Computed properties of V8Ru3Pd (P4/mmm)

V8Ru3Pd was modelled from Ti8Ru3Pd (P4/mmm; itself a constructed crystal) by replacing Ti by V.

The DFT code relaxed the cell in PBEsol, with the DFT code's soft PAW datasets, plane waves to 420 eV, Gaussian smearing of 0.1 eV. A copy was also relaxed with the machine-learned potential PET-OMat-S and r2SCAN.

Computing times, on virtual CPUs of a shared AMD EPYC server
Method | k-points | One run
PBEsol | 10×10×2 | 87 s on 1 CPU
r2SCAN | 10×10×2 | 2.3 min on 1 CPU
PET-OMat-S | n/a | under 1 s on 1 CPU
One run is the wall time to compute the 12-atom cell from scratch, at fixed geometry with those k-points, plus any analysis of its bands, orbitals and charges, which differs between methods.

Bulk V8Ru3Pd was computed with parallel spins. At its relaxed geometry under PBEsol, one antiparallel start ends within 15 meV per magnetic atom, so the true order is left open.

Property | PBEsol | PET-OMat-S | r2SCAN
Formation energy (eV/atom) | −0.236 | −0.239 | n/a
Spin moment per atom (μB) | 0.05 | n/a | 0.18
Volume per atom (Å³) | 13.14 | 13.63 | n/a
Bulk modulus (GPa) | 238 | 204 | n/a

It has no band gap in PBEsol, and the states at the Fermi level are mainly V d. The hybrid HSE03 in a DFT program has no result, as its electronic state failed the program's own checks. The hybrid HSE06 in a DFT program has no result, as its electronic state failed the program's own checks.

At 0 K, PBEsol finds no imaginary vibration at the zone centre.

The crystal is tetragonal (P4/mmm). Its primitive cell in extended XYZ format, in Å:
12
Lattice="2.9565 0 0 0 2.9565 0 0 0 18.0342" pbc="T T T"
V 0 0 2.963
V 0 0 15.072
V 0 0 5.994
V 0 0 12.04
V 1.478 1.478 1.514
V 1.478 1.478 16.521
V 1.478 1.478 7.38
V 1.478 1.478 10.654
Ru 0 0 0
Ru 1.478 1.478 4.46
Ru 1.478 1.478 13.575
Pd 0 0 9.017